Relaxed crystal structures

K2Ba2OTe2 (I4/mmm), relaxed in r2SCAN:
{"group": "I4/mmm", "cell": {"a": 5.312, "c": 18.036}, "sites": [["Ba", "4c", 0, 0.5, 0], ["K", "4e", 0, 0, 0.1727], ["Te", "4e", 0, 0, 0.3677], ["O", "2a", 0, 0, 0]]}

Ba4Bi2Te (I4/mmm), relaxed in r2SCAN:
{"group": "I4/mmm", "cell": {"a": 6.293, "c": 18.574}, "sites": [["Ba", "4c", 0, 0.5, 0], ["Ba", "4e", 0, 0, 0.1875], ["Bi", "4e", 0, 0, 0.3729], ["Te", "2a", 0, 0, 0]]}
